Relaxed structures from a DFT study of a free-standing 0.44 nm diameter [111] nanowire of RuAl (Pm-3m); 6 atoms per repeat

They can include metastable forms, forms that only their symmetry keeps from distorting, and reference structures, such as a clean host or a free molecule. Many lattices were held, and may come from another functional.

A wire (3 Al and 3 Ru atoms), relaxed in PBEsol:
6
Lattice="5.1668 0 0 0 13.8 0 0 -6.9 11.9512" pbc="T F F"
Al 2.588 3.429 4.3
Ru 0.005 3.441 5.045
Ru 1.716 2.651 6.477
Ru 3.461 4.26 6.459
Al 4.283 1.953 6.802
Al 0.895 4.965 6.771

A wire (3 Al and 3 Ru atoms), relaxed in r2SCAN:
6
Lattice="5.1668 0 0 0 13.8 0 0 -6.9 11.9512" pbc="T F F"
Al 2.583 3.45 4.277
Ru 0 3.45 5.031
Ru 1.722 2.632 6.448
Ru 3.445 4.268 6.448
Al 4.305 1.979 6.825
Al 0.861 4.921 6.825

A wire (3 Al and 3 Ru atoms, net moment 2.6 μB), relaxed in r2SCAN:
6
Lattice="5.1668 0 0 0 13.8 0 0 -6.9 11.9512" pbc="T F F"
Al 2.583 3.45 4.372
Ru 0 3.45 4.937
Ru 1.722 2.55 6.495
Ru 3.445 4.35 6.495
Al 4.305 2.061 6.777
Al 0.862 4.839 6.777
